Relaxed surfaces of RuW6C7 (P-6m2)

Miller indices refer to the conventional cell with roughly a = 2.9 Å, c = 19.7 Å. A slab's termination, or an adsorbate's site, needn't be the most stable one. Unless it was free, the lattice is the bulk crystal's, which may come from another functional.

A (0001) slab (14 C, 2 Ru and 12 W atoms), relaxed in r2SCAN with the first 14 atoms held:
28
Lattice="2.9131 0 0 0 5.0456 0 0 0 34.4234" pbc="T T F"
C 0 1.682 12.909
C 1.457 4.205 12.909
W 0 0 14.335
W 1.457 2.523 14.335
C 0 1.682 15.745
C 1.457 4.205 15.745
W 0 0 17.171
W 1.457 2.523 17.171
C 0 1.682 18.588
C 1.457 4.205 18.588
W 0 0 20.005
W 1.457 2.523 20.005
C 0 1.682 21.431
C 1.457 4.205 21.431
C 1.457 4.179 7.648
Ru 1.457 2.628 8.766
Ru 0 5.011 8.755
C 0 1.694 9.983
C 1.457 4.207 10.124
W 0 0.005 11.5
W 1.457 2.517 11.497
W 1.457 2.525 22.845
W 0 5.041 22.847
C 0 1.679 24.249
C 1.457 4.234 24.264
W 1.457 2.53 25.714
W 0 5.022 25.661
C 0 1.576 26.805

A (10-11) slab (35 C, 5 Ru and 30 W atoms), relaxed in r2SCAN with the first 26 atoms held:
70
Lattice="2.9131 0 0 1.4566 19.8444 0 0 0 27.5615" pbc="T T F"
C 2.913 9.334 11.608
W 1.457 16.476 11.676
C 2.913 12.154 11.97
Ru 1.457 19.203 12.025
C 2.913 14.967 12.33
W 2.913 2.085 12.375
W 2.913 4.902 12.736
C 2.913 17.731 12.684
C 1.457 0.617 13.034
W 2.913 7.715 13.096
C 1.457 3.381 13.389
W 2.913 10.526 13.457
C 1.457 6.194 13.749
W 2.913 13.339 13.817
C 1.457 9.013 14.111
W 2.913 16.156 14.178
C 1.457 11.833 14.472
Ru 2.913 18.882 14.528
C 1.457 14.646 14.832
W 1.457 1.764 14.877
W 1.457 4.582 15.238
C 1.457 17.41 15.187
C 2.913 0.296 15.537
W 1.457 7.394 15.599
C 2.913 3.06 15.891
W 1.457 10.205 15.959
W 2.913 2.6 7.539
W 2.913 5.501 7.813
C 1.457 1.227 8.125
W 2.913 8.344 8.141
C 1.457 4.005 8.381
W 2.913 11.134 8.52
C 1.457 6.826 8.738
W 2.913 13.979 8.866
C 1.457 9.642 9.103
W 2.913 16.714 9.247
C 1.457 12.461 9.451
Ru 2.913 19.559 9.599
W 1.457 2.428 9.902
C 1.457 15.239 9.851
C 1.457 18.064 9.913
W 1.457 5.227 10.244
C 2.913 0.905 10.548
W 1.457 8.031 10.594
C 2.913 3.718 10.903
W 1.457 10.841 10.957
C 2.913 6.521 11.254
W 1.457 13.649 11.318
C 2.913 5.871 16.24
W 1.457 13.015 16.324
C 2.913 8.697 16.598
W 1.457 15.825 16.691
C 2.913 11.523 16.967
Ru 1.457 18.603 16.966
C 2.913 14.337 17.346
W 2.913 1.485 17.437
C 2.913 17.059 17.63
W 2.913 4.285 17.76
C 2.913 19.726 17.988
W 2.913 7.076 18.119
C 1.457 2.743 18.184
W 2.913 9.87 18.477
C 1.457 5.578 18.552
W 2.913 12.66 18.842
C 1.457 8.4 18.908
W 2.913 15.454 19.241
C 1.457 11.223 19.279
Ru 2.913 18.177 19.312
C 1.457 14.068 19.647
C 1.457 17.048 19.934

A (10-14) slab (35 C, 5 Ru and 30 W atoms), relaxed in r2SCAN with the first 26 atoms held:
70
Lattice="2.9131 0 0 0 22.1194 0 0 0 25.8048" pbc="T T F"
W 1.457 3.823 10.911
C 0 2.17 11.009
W 0 10.019 11.252
C 1.457 8.374 11.354
W 1.457 16.22 11.597
C 0 14.578 11.7
W 0 0.144 11.86
C 1.457 20.658 11.982
W 1.457 6.346 12.204
C 0 4.693 12.302
W 0 12.542 12.546
C 1.457 10.904 12.651
Ru 1.457 18.667 12.851
C 0 17.058 12.971
W 0 2.672 13.156
C 1.457 1.019 13.254
W 1.457 8.868 13.497
C 0 7.223 13.599
W 0 15.069 13.842
C 1.457 13.427 13.945
W 1.457 21.113 14.105
C 0 19.508 14.227
W 0 5.195 14.449
C 1.457 3.542 14.547
W 1.457 11.391 14.791
C 0 9.753 14.896
W 0 2.239 7.467
C 1.457 0.771 7.563
W 1.457 8.486 7.808
C 0 6.992 7.903
C 1.457 13.183 8.248
W 0 14.68 8.151
Ru 1.457 20.886 8.52
C 0 19.379 8.563
C 1.457 3.343 8.704
W 0 4.97 8.658
W 1.457 11.164 9.006
C 0 9.536 9.06
W 0 17.353 9.334
C 1.457 15.72 9.408
W 1.457 1.301 9.635
C 0 21.78 9.757
W 0 7.497 9.976
C 1.457 5.81 10.061
W 1.457 13.691 10.316
C 0 12.016 10.407
Ru 0 19.791 10.648
C 1.457 18.17 10.679
Ru 0 17.571 15.054
C 1.457 15.955 15.228
W 1.457 1.547 15.371
C 0 22.001 15.478
W 0 7.744 15.716
C 1.457 6.082 15.822
W 1.457 13.918 16.059
C 0 12.283 16.165
C 1.457 18.278 16.432
W 0 19.959 16.382
W 1.457 4.022 16.718
C 0 2.359 16.798
C 1.457 8.564 17.149
W 0 10.218 17.062
Ru 1.457 16.328 17.167
W 0 0.366 17.525
C 1.457 21.053 17.528
C 0 14.79 17.555
C 0 5.13 17.873
W 1.457 6.556 17.864
C 1.457 11.337 18.226
W 0 12.763 18.211

A (10-17) slab (42 C, 6 Ru and 36 W atoms), relaxed in r2SCAN with the first 28 atoms held:
84
Lattice="2.9131 0 0 1.4566 26.4443 0 0 0 24.5206" pbc="T T F"
C 2.913 2.963 11.141
C 1.457 21.853 11.142
C 2.913 25.612 11.126
C 1.457 6.764 11.162
C 2.913 10.565 11.183
C 1.457 14.36 11.199
C 2.913 18.119 11.182
W 2.913 23.436 11.433
W 2.913 0.791 11.452
W 1.457 4.586 11.468
W 2.913 8.38 11.483
W 1.457 12.176 11.498
W 2.913 15.974 11.517
Ru 1.457 19.705 11.475
C 1.457 1.278 13.019
C 2.913 5.079 13.04
C 2.913 20.168 13.02
C 1.457 23.927 13.003
C 1.457 8.88 13.061
C 2.913 12.675 13.076
C 1.457 16.435 13.06
W 2.913 2.901 13.345
W 1.457 21.751 13.311
W 2.913 25.55 13.33
W 1.457 6.696 13.36
W 2.913 10.491 13.376
W 1.457 14.29 13.395
Ru 2.913 18.02 13.353
C 1.457 2.662 7.428
C 2.913 6.448 7.449
C 1.457 25.403 7.422
C 1.457 10.235 7.462
C 2.913 14.017 7.476
C 1.457 17.751 7.487
C 2.913 21.458 7.535
W 1.457 0.38 7.702
W 2.913 4.122 7.72
W 1.457 7.908 7.734
W 2.913 11.698 7.752
W 1.457 15.473 7.766
W 2.913 19.243 7.778
Ru 1.457 22.917 7.833
C 2.913 0.865 9.276
C 1.457 4.643 9.279
C 2.913 8.432 9.296
C 1.457 12.227 9.313
C 2.913 16.01 9.326
C 1.457 19.768 9.286
C 2.913 23.54 9.257
W 1.457 25.141 9.518
W 1.457 2.489 9.567
W 2.913 6.276 9.576
W 1.457 10.065 9.59
W 2.913 13.856 9.607
W 1.457 17.643 9.614
Ru 2.913 21.343 9.61
C 1.457 3.394 14.94
C 2.913 22.25 14.909
C 1.457 26.045 14.92
C 2.913 7.191 14.956
C 1.457 10.99 14.972
C 2.913 14.831 14.979
C 1.457 18.515 14.961
W 1.457 1.227 15.219
W 2.913 5.02 15.238
Ru 1.457 16.371 15.194
W 2.913 20.09 15.201
W 1.457 23.879 15.203
W 1.457 8.816 15.254
W 2.913 12.609 15.268
C 2.913 1.717 16.801
C 1.457 5.519 16.815
C 2.913 9.311 16.826
C 2.913 16.849 16.787
C 1.457 20.578 16.78
C 2.913 24.366 16.776
C 1.457 13.062 16.9
Ru 2.913 14.69 16.944
W 1.457 3.317 17.022
W 2.913 7.116 17.039
W 1.457 18.377 16.998
W 2.913 22.19 17.002
W 1.457 25.976 17.007
W 1.457 10.922 17.067

A (10-16) slab (42 C, 6 Ru and 36 W atoms), relaxed in r2SCAN with the first 30 atoms held:
84
Lattice="2.9131 0 0 0 24.8307 0 0 0 26.6651" pbc="T T F"
W 1.457 9.635 11.296
C 1.457 4.213 11.37
C 0 0.422 11.637
W 0 5.849 11.567
W 1.457 2.064 11.839
C 1.457 21.466 11.908
W 0 23.109 12.11
C 0 17.719 12.209
W 1.457 19.32 12.379
C 1.457 14 12.531
Ru 0 15.603 12.703
C 0 10.252 12.831
W 1.457 11.886 13.027
C 1.457 6.467 13.103
W 0 8.097 13.296
C 0 2.675 13.37
W 1.457 4.311 13.567
C 1.457 23.714 13.636
W 0 0.526 13.839
C 0 19.929 13.908
W 1.457 21.571 14.11
C 1.457 16.181 14.208
W 0 17.782 14.379
C 0 12.462 14.53
Ru 1.457 14.065 14.703
C 1.457 8.714 14.831
W 0 10.348 15.027
C 0 4.929 15.103
W 1.457 6.559 15.295
C 1.457 1.137 15.369
C 1.457 7.249 7.445
W 0 8.709 7.623
C 0 3.605 7.697
W 1.457 5.067 7.875
C 1.457 24.659 7.959
W 0 1.307 8.142
C 0 20.972 8.231
W 1.457 22.411 8.403
C 1.457 17.063 8.642
Ru 0 18.541 8.827
C 0 13.344 8.882
C 1.457 9.559 9.052
W 1.457 14.883 9.056
W 0 11.172 9.278
C 0 5.718 9.404
W 1.457 7.366 9.586
C 1.457 1.947 9.656
W 0 3.594 9.836
C 0 23.015 9.935
W 1.457 24.656 10.104
C 1.457 19.257 10.2
W 0 20.875 10.344
C 0 15.502 10.504
Ru 1.457 17.104 10.723
C 1.457 11.752 10.803
W 0 13.42 11.004
C 0 8.011 11.107
W 0 2.765 15.573
C 0 22.178 15.659
W 1.457 23.833 15.836
C 1.457 18.395 15.934
W 0 20.041 16.106
C 0 14.68 16.268
W 1.457 16.267 16.388
C 1.457 11.015 16.563
Ru 0 12.559 16.659
C 0 7.193 16.843
W 1.457 8.826 17.016
C 1.457 3.402 17.084
W 0 5.054 17.275
C 0 24.369 17.38
W 1.457 1.199 17.604
C 1.457 20.645 17.622
W 0 22.26 17.755
C 0 16.874 17.929
W 1.457 18.492 18.027
C 1.457 13.163 18.223
W 0 14.693 18.31
Ru 1.457 11.031 18.535
C 0 9.406 18.602
C 1.457 5.675 18.822
C 0 2.101 18.947
W 0 7.287 18.936
W 1.457 3.511 19.159

A (10-18) slab (42 C, 6 Ru and 36 W atoms), relaxed in r2SCAN with the first 32 atoms held:
84
Lattice="2.9131 0 0 0 28.1917 0 0 0 25.2911" pbc="T T F"
C 0 21.211 10.684
W 0 19.048 10.875
C 1.457 24.938 10.893
C 0 0.499 11.127
Ru 1.457 22.773 11.082
W 0 26.499 11.288
C 1.457 4.285 11.395
W 1.457 2.096 11.56
C 0 8.076 11.669
W 0 5.882 11.829
C 1.457 11.866 11.943
W 1.457 9.667 12.096
C 0 15.652 12.211
W 0 13.453 12.365
C 1.457 19.404 12.445
W 1.457 17.242 12.637
C 0 23.132 12.654
Ru 0 20.967 12.843
C 1.457 26.884 12.888
W 1.457 24.693 13.05
C 0 2.478 13.157
W 0 0.29 13.322
C 1.457 6.269 13.431
W 1.457 4.076 13.59
C 0 10.06 13.704
W 0 7.861 13.858
C 1.457 13.846 13.973
W 1.457 11.647 14.126
C 0 17.598 14.207
W 0 15.436 14.398
C 1.457 21.326 14.416
Ru 1.457 19.161 14.605
C 1.457 0.468 7.404
Ru 1.457 26.645 7.63
C 0 4.25 7.681
W 0 1.928 7.82
C 1.457 8.003 7.942
W 1.457 5.681 8.062
C 0 11.786 8.209
W 0 9.442 8.327
C 1.457 15.589 8.477
W 1.457 13.23 8.596
C 0 19.299 8.751
W 0 17.015 8.867
C 1.457 22.975 8.977
C 0 26.538 8.994
W 1.457 20.766 9.139
C 1.457 2.309 9.387
Ru 0 24.42 9.402
W 1.457 0.164 9.54
C 0 6.087 9.654
W 0 3.925 9.798
C 1.457 9.866 9.916
W 1.457 7.697 10.058
C 0 13.654 10.184
W 0 11.478 10.32
C 1.457 17.439 10.464
W 1.457 15.264 10.588
C 0 25.079 14.674
W 0 22.903 14.81
C 1.457 0.669 14.939
W 1.457 26.681 15.079
C 0 4.447 15.208
W 0 2.271 15.348
C 1.457 8.218 15.476
W 1.457 6.044 15.611
C 0 12.018 15.75
W 0 9.815 15.86
C 1.457 15.864 15.983
W 1.457 13.655 16.237
Ru 0 17.423 16.187
C 0 19.562 16.173
C 1.457 23.278 16.416
W 1.457 21.092 16.483
C 0 27.061 16.68
W 0 24.871 16.755
W 1.457 0.457 17.019
C 1.457 2.651 16.953
C 0 6.414 17.22
W 0 4.233 17.288
C 1.457 10.134 17.456
W 1.457 7.994 17.553
C 0 13.566 17.759
W 0 11.657 17.892

A (10-12) slab (35 C, 5 Ru and 30 W atoms), relaxed in r2SCAN with the first 30 atoms held:
70
Lattice="2.9131 0 0 0 20.3198 0 0 0 28.5011" pbc="T T F"
C 0 5.944 11.684
W 1.457 10.28 11.927
C 1.457 17.525 12.048
W 0 1.41 12.258
C 0 8.698 12.39
W 1.457 13.026 12.631
C 1.457 20.191 12.731
W 0 4.161 12.963
C 0 11.452 13.096
W 1.457 15.778 13.336
C 1.457 2.571 13.423
W 0 6.908 13.667
C 0 14.199 13.8
Ru 1.457 18.44 14.019
C 1.457 5.318 14.128
W 0 9.653 14.371
C 0 16.899 14.492
W 1.457 0.783 14.701
C 1.457 8.072 14.833
W 0 12.4 15.075
C 0 19.565 15.175
W 1.457 3.535 15.407
C 1.457 10.826 15.539
W 0 15.151 15.78
C 0 1.945 15.867
W 1.457 6.281 16.111
C 1.457 13.572 16.243
Ru 0 17.814 16.463
C 0 4.691 16.571
W 1.457 9.027 16.815
W 0 2.475 7.53
C 1.457 1.066 7.948
W 0 5.335 8.142
C 1.457 3.798 8.536
W 0 8.141 8.842
C 1.457 6.554 9.216
Ru 1.457 19.649 9.306
W 0 10.871 9.525
C 0 18.189 9.673
W 1.457 2.035 9.849
C 1.457 9.314 9.943
W 0 13.63 10.248
C 0 0.466 10.32
W 1.457 4.78 10.524
C 1.457 12.07 10.641
W 0 16.419 10.884
C 0 3.205 11
W 1.457 7.527 11.222
C 1.457 14.843 11.308
Ru 0 19.069 11.631
C 1.457 16.304 16.958
W 0 0.165 17.212
C 0 7.453 17.268
W 1.457 11.766 17.515
C 1.457 18.783 17.619
W 0 2.921 17.872
C 0 10.203 17.981
C 1.457 1.326 18.094
W 1.457 14.509 18.197
W 0 5.656 18.577
C 0 12.949 18.659
C 1.457 4.108 18.818
Ru 1.457 17.079 18.785
W 0 8.389 19.279
C 1.457 6.877 19.525
C 0 15.693 19.51
W 0 11.114 19.976
C 1.457 9.656 20.242
W 0 13.849 20.554
C 1.457 12.515 20.934

A (10-15) slab (35 C, 5 Ru and 30 W atoms), relaxed in r2SCAN with the first 26 atoms held:
70
Lattice="2.9131 0 0 1.4566 23.3784 0 0 0 25.171" pbc="T T F"
C 1.457 17.682 10.753
Ru 2.913 19.295 10.788
C 2.913 4.078 11.024
W 1.457 5.732 11.085
C 2.913 13.975 11.374
W 1.457 15.619 11.429
C 1.457 0.329 11.618
W 2.913 1.983 11.679
C 1.457 10.226 11.968
W 2.913 11.867 12.02
C 1.457 20 12.238
W 2.913 21.609 12.271
C 2.913 6.471 12.558
W 1.457 8.118 12.615
C 2.913 16.321 12.877
Ru 1.457 17.934 12.912
C 1.457 2.716 13.148
W 2.913 4.371 13.209
C 1.457 12.613 13.498
W 2.913 14.258 13.553
C 1.457 22.346 13.742
W 1.457 0.622 13.804
C 2.913 8.865 14.092
W 1.457 10.505 14.145
C 2.913 18.638 14.363
W 1.457 20.248 14.395
C 1.457 3.055 7.445
W 2.913 4.527 7.505
C 1.457 12.907 7.802
W 2.913 14.376 7.848
C 1.457 22.861 8.01
W 1.457 0.929 8.059
C 2.913 9.265 8.368
W 1.457 10.772 8.419
C 2.913 19.058 8.704
Ru 1.457 20.553 8.787
C 1.457 5.482 8.856
W 2.913 7.121 8.943
C 1.457 15.336 9.198
W 2.913 16.971 9.302
C 2.913 1.691 9.535
W 1.457 3.34 9.573
C 2.913 11.553 9.872
W 1.457 13.206 9.917
C 2.913 21.359 10.105
W 1.457 22.981 10.127
C 1.457 7.801 10.423
W 2.913 9.478 10.493
C 1.457 5.12 14.695
W 2.913 6.78 14.732
C 1.457 15.045 15.019
Ru 2.913 16.601 14.977
C 2.913 1.37 15.253
W 1.457 3.035 15.305
C 2.913 11.269 15.598
W 1.457 12.917 15.65
C 2.913 20.927 15.883
W 1.457 22.603 15.961
C 1.457 7.45 16.222
W 2.913 9.119 16.303
W 2.913 18.855 16.443
C 1.457 17.321 16.464
C 2.913 3.772 16.793
W 1.457 5.379 16.774
Ru 1.457 15.233 16.978
C 1.457 0.229 17.216
C 2.913 13.651 17.219
W 2.913 1.655 17.316
C 1.457 10.13 17.565
W 2.913 11.553 17.673

A (10-16) slab (42 C, 6 Ru and 36 W atoms), relaxed in r2SCAN with the first 30 atoms held:
84
Lattice="2.9131 0 0 0 24.8307 0 0 0 26.6704" pbc="T T F"
W 1.457 5.14 11.301
C 1.457 24.542 11.37
W 0 1.355 11.572
C 0 20.795 11.671
W 1.457 22.396 11.841
C 1.457 17.075 11.993
Ru 0 18.679 12.165
C 0 13.328 12.293
W 1.457 14.962 12.489
C 1.457 9.542 12.565
C 0 5.751 12.831
W 0 11.173 12.757
W 1.457 7.387 13.029
C 1.457 1.959 13.098
W 0 3.602 13.301
C 0 23.004 13.37
W 1.457 24.647 13.572
C 1.457 19.257 13.67
W 0 20.858 13.841
C 0 15.537 13.992
Ru 1.457 17.141 14.165
C 1.457 11.79 14.293
W 0 13.424 14.489
C 0 8.005 14.565
C 1.457 4.213 14.831
W 1.457 9.635 14.757
W 0 5.849 15.029
C 0 0.422 15.098
W 1.457 2.064 15.301
C 1.457 21.466 15.369
C 1.457 2.787 7.449
W 0 4.246 7.634
C 0 24.016 7.705
W 1.457 0.62 7.876
C 1.457 20.127 8.101
C 0 16.43 8.336
Ru 0 21.607 8.294
W 1.457 17.94 8.512
C 1.457 12.707 8.609
W 0 14.175 8.788
C 0 8.91 8.892
C 1.457 5.087 9.058
W 1.457 10.425 9.064
W 0 6.714 9.285
C 0 1.248 9.414
W 1.457 2.891 9.594
C 1.457 22.324 9.669
W 0 23.94 9.817
C 0 18.575 9.98
Ru 1.457 20.167 10.185
C 1.457 14.831 10.302
W 0 16.483 10.465
C 0 11.061 10.569
W 1.457 12.707 10.747
C 1.457 7.267 10.814
W 0 8.934 11.018
C 0 3.516 11.111
W 0 23.099 15.577
C 0 17.745 15.728
W 1.457 19.344 15.856
C 1.457 14.075 16.027
Ru 0 15.628 16.126
C 0 10.252 16.309
W 1.457 11.886 16.484
C 1.457 6.469 16.579
C 0 2.691 16.846
W 0 8.107 16.754
W 1.457 4.33 17.022
C 1.457 23.735 17.081
W 0 0.56 17.273
C 0 19.88 17.4
W 1.457 21.549 17.617
C 1.457 16.21 17.661
W 0 17.758 17.779
Ru 1.457 14.083 17.999
C 0 12.459 18.08
C 1.457 8.719 18.287
W 0 10.343 18.405
C 0 4.949 18.551
W 1.457 6.554 18.664
C 1.457 1.176 18.83
W 0 2.777 18.93
C 0 22.443 18.947
W 1.457 23.856 19.166

A (10-15) slab (35 C, 5 Ru and 30 W atoms), relaxed in r2SCAN with the first 26 atoms held:
70
Lattice="2.9131 0 0 1.4566 23.3784 0 0 0 25.1424" pbc="T T F"
C 1.457 15.336 10.753
W 2.913 16.98 10.808
C 2.913 1.69 10.998
W 1.457 3.344 11.059
C 2.913 11.587 11.347
W 1.457 13.228 11.4
C 2.913 21.361 11.618
W 1.457 22.97 11.651
C 1.457 7.832 11.938
W 2.913 9.479 11.994
C 1.457 17.682 12.257
Ru 2.913 19.295 12.292
C 2.913 4.078 12.528
W 1.457 5.732 12.589
C 2.913 13.975 12.877
W 1.457 15.619 12.933
C 1.457 0.329 13.122
W 2.913 1.983 13.183
C 1.457 10.226 13.472
W 2.913 11.867 13.524
C 1.457 20 13.742
W 2.913 21.609 13.775
C 2.913 6.471 14.062
W 1.457 8.118 14.118
C 2.913 16.321 14.381
Ru 1.457 17.934 14.416
C 1.457 0.649 7.435
W 2.913 2.119 7.484
C 1.457 10.534 7.771
W 2.913 11.998 7.823
C 1.457 20.404 8.105
Ru 2.913 21.914 8.188
C 2.913 6.888 8.341
W 1.457 8.393 8.39
C 2.913 16.729 8.693
W 1.457 18.277 8.728
C 1.457 3.095 8.827
W 2.913 4.73 8.913
C 1.457 12.971 9.177
W 2.913 14.606 9.269
W 1.457 0.96 9.545
C 1.457 22.69 9.506
C 2.913 9.164 9.844
W 1.457 10.824 9.894
C 2.913 19.018 10.127
Ru 1.457 20.623 10.2
C 1.457 5.41 10.393
W 2.913 7.091 10.466
C 1.457 2.729 14.666
W 2.913 4.391 14.703
C 1.457 12.609 15.009
W 2.913 14.241 15.04
C 1.457 22.364 15.222
W 1.457 0.649 15.275
C 2.913 8.868 15.574
W 1.457 10.525 15.623
C 2.913 18.529 15.833
W 1.457 20.229 15.933
C 1.457 5.058 16.19
W 2.913 6.722 16.28
Ru 2.913 16.521 16.383
C 1.457 14.938 16.582
W 1.457 2.992 16.744
C 2.913 1.375 16.769
C 2.913 11.268 17.116
W 1.457 12.873 17.099
C 2.913 21.219 17.177
W 1.457 22.656 17.289
C 1.457 7.728 17.547
W 2.913 9.149 17.636

A (10-14) slab (35 C, 5 Ru and 30 W atoms), relaxed in r2SCAN with the first 26 atoms held:
70
Lattice="2.9131 0 0 0 22.1194 0 0 0 25.7805" pbc="T T F"
W 1.457 6.346 10.909
C 0 4.693 11.006
W 0 12.542 11.25
C 1.457 10.904 11.355
Ru 1.457 18.667 11.555
C 0 17.058 11.676
W 0 2.672 11.86
C 1.457 1.019 11.958
W 1.457 8.868 12.202
C 0 7.223 12.303
W 0 15.069 12.546
C 1.457 13.427 12.649
W 1.457 21.113 12.809
C 0 19.508 12.931
W 0 5.195 13.154
C 1.457 3.542 13.251
W 1.457 11.391 13.495
C 0 9.753 13.6
Ru 0 17.516 13.8
C 1.457 15.907 13.921
W 1.457 1.521 14.105
C 0 21.988 14.203
W 0 7.717 14.447
C 1.457 6.072 14.548
W 1.457 13.918 14.791
C 0 12.276 14.894
C 1.457 3.308 7.546
W 0 4.77 7.458
W 1.457 11 7.809
C 0 9.505 7.903
W 0 17.154 8.084
C 1.457 15.641 8.204
W 1.457 1.242 8.374
C 0 21.89 8.457
C 1.457 5.859 8.708
W 0 7.491 8.661
W 1.457 13.66 9.003
C 0 12.047 9.068
C 1.457 18.28 9.09
Ru 0 19.769 9.379
W 1.457 3.807 9.635
C 0 2.154 9.752
W 0 10.012 9.976
C 1.457 8.335 10.062
W 1.457 16.223 10.262
C 0 14.544 10.392
W 0 0.144 10.555
C 1.457 20.621 10.678
W 0 19.992 15.053
C 1.457 18.403 15.219
W 1.457 4.069 15.37
C 0 2.405 15.479
W 0 10.266 15.709
C 1.457 8.614 15.825
Ru 1.457 16.403 15.961
C 0 14.851 16.095
W 0 0.35 16.387
C 1.457 20.802 16.478
W 1.457 6.545 16.718
C 0 4.892 16.801
W 0 12.75 17.048
C 1.457 11.117 17.138
W 1.457 18.798 17.252
C 0 17.333 17.435
C 1.457 1.46 17.536
W 0 2.886 17.521
C 0 7.665 17.878
W 1.457 9.086 17.866
Ru 0 15.305 18.049
C 1.457 13.989 18.184

A (11-22) slab (56 C, 8 Ru and 48 W atoms), relaxed in r2SCAN:
112
Lattice="5.0456 0 0 0 19.8978 0 0 0 27.3048" pbc="T T F"
C 1.574 1.092 7.659
W 0.224 2.492 7.717
C 1.547 4.026 7.982
W 0.109 5.457 8.126
C 1.557 6.863 8.366
W 0.098 8.273 8.513
C 1.559 9.678 8.755
Ru 2.476 19.747 8.825
C 4.207 1.102 8.915
W 0.098 11.089 8.903
W 2.563 2.519 9.07
C 1.554 12.491 9.147
C 4.199 3.873 9.243
W 0.093 13.903 9.296
W 2.529 5.296 9.454
C 4.196 6.678 9.645
C 1.545 15.308 9.556
W 0.104 16.715 9.681
W 2.531 8.096 9.841
C 1.61 18.193 9.809
C 4.197 9.496 10.041
W 2.527 10.904 10.226
Ru 0.027 19.469 10.182
C 1.689 0.893 10.342
C 4.192 12.317 10.431
W 0.004 2.289 10.499
W 2.521 13.714 10.617
C 1.707 3.686 10.708
C 4.188 15.148 10.819
W 0.008 5.087 10.908
W 2.519 16.528 11.012
C 1.694 6.483 11.101
C 4.165 17.898 11.227
W 0.007 7.89 11.3
C 1.691 9.294 11.492
Ru 2.51 19.236 11.571
C 4.204 0.723 11.747
W 0.006 10.698 11.688
W 2.54 2.089 11.942
C 1.687 12.108 11.883
W 0.001 13.507 12.076
C 4.216 3.482 12.151
W 2.535 4.887 12.345
C 1.691 14.924 12.274
C 4.213 6.282 12.546
W 5.045 16.314 12.471
W 2.535 7.69 12.733
C 1.666 17.672 12.701
C 4.213 9.09 12.938
Ru 5.026 19.045 12.938
W 2.534 10.494 13.121
C 1.684 0.505 13.182
C 4.209 11.899 13.325
W 0.01 1.876 13.395
W 2.533 13.297 13.509
C 1.69 3.271 13.59
C 4.213 14.708 13.715
W 0.011 4.681 13.796
W 2.533 16.102 13.909
C 1.687 6.079 13.979
C 4.206 17.474 14.123
W 0.011 7.485 14.184
C 1.69 8.888 14.367
Ru 2.503 18.831 14.366
C 4.189 0.306 14.604
W 0.012 10.289 14.571
W 2.522 1.664 14.834
C 1.69 11.697 14.759
C 4.214 3.054 15.03
W 0.013 13.091 14.96
W 2.524 4.472 15.229
C 1.693 14.496 15.154
C 4.21 5.87 15.422
W 0.017 15.889 15.363
W 2.529 7.281 15.617
C 1.681 17.255 15.558
Ru 5.033 18.64 15.733
C 4.214 8.685 15.813
W 2.53 10.088 16.005
C 1.643 0.081 16.077
C 4.217 11.496 16.203
W 5.042 1.451 16.293
W 2.531 12.892 16.397
C 1.665 2.831 16.486
C 4.229 14.293 16.597
W 5.044 4.265 16.688
W 2.527 15.69 16.806
C 1.67 5.662 16.874
C 4.212 17.086 16.963
W 0.004 7.074 17.079
Ru 2.55 18.407 17.123
C 1.674 8.483 17.264
W 0.008 9.883 17.463
C 4.133 19.684 17.496
W 2.626 1.264 17.623
C 4.067 2.67 17.748
C 1.673 11.3 17.66
W 0.006 12.683 17.851
W 2.616 4.076 18.009
C 1.676 14.106 18.062
C 4.077 5.487 18.158
W 0.04 15.46 18.235
W 2.621 6.89 18.402
C 1.684 16.876 18.39
Ru 4.999 18.129 18.48
C 4.081 8.3 18.55
W 2.621 9.706 18.792
C 4.08 11.115 18.939
W 2.632 12.522 19.179
C 4.069 13.953 19.322
W 2.747 15.487 19.588
C 4.097 16.886 19.646

A (10-13) slab (35 C, 5 Ru and 30 W atoms), relaxed in r2SCAN with the first 32 atoms held:
70
Lattice="2.9131 0 0 1.4566 21.0883 0 0 0 28.5081" pbc="T T F"
C 1.457 14.184 11.719
W 1.457 9.603 11.76
C 2.913 7.979 12.036
W 2.913 3.406 12.079
C 1.457 1.773 12.353
Ru 2.913 18.372 12.428
C 1.457 16.786 12.719
W 1.457 12.25 12.777
W 2.913 6.052 13.097
C 2.913 10.632 13.056
C 1.457 4.42 13.37
W 2.913 20.938 13.415
C 1.457 19.355 13.707
W 1.457 14.901 13.797
W 2.913 8.698 14.114
C 2.913 13.279 14.074
W 1.457 2.5 14.434
C 1.457 7.073 14.391
C 2.913 0.868 14.707
Ru 1.457 17.467 14.783
W 2.913 11.344 15.132
C 2.913 15.88 15.074
C 1.457 9.727 15.411
W 1.457 5.147 15.452
C 2.913 3.514 15.725
W 1.457 20.032 15.77
C 2.913 18.449 16.062
W 2.913 13.995 16.151
C 1.457 12.373 16.429
W 1.457 7.792 16.469
C 2.913 6.168 16.745
W 2.913 1.595 16.789
W 2.913 5.023 7.493
C 1.457 3.574 7.731
W 2.913 7.788 8.46
C 1.457 6.205 8.656
W 1.457 1.622 8.754
C 2.913 0.191 9.004
W 2.913 10.469 9.449
C 1.457 8.867 9.664
W 1.457 4.289 9.757
C 2.913 2.671 10.042
Ru 1.457 19.21 10.212
C 2.913 17.726 10.422
W 2.913 13.131 10.491
W 1.457 6.949 10.748
C 1.457 11.527 10.687
W 2.913 0.757 11.047
C 2.913 5.334 11.03
W 2.913 15.81 11.44
C 2.913 20.249 11.351
Ru 2.913 16.583 17.074
C 2.913 20.966 17.077
C 1.457 15.071 17.427
W 1.457 10.446 17.483
C 1.457 2.668 17.832
W 2.913 4.239 17.823
C 2.913 8.836 17.762
W 2.913 19.091 18.059
C 1.457 17.587 18.374
W 1.457 13.121 18.466
C 2.913 11.51 18.749
W 2.913 6.883 18.848
C 1.457 5.348 18.917
Ru 1.457 15.651 19.31
W 2.913 9.53 19.85
C 1.457 8.045 19.947
C 2.913 14.177 19.88
W 2.913 12.198 20.722
C 1.457 10.827 20.954
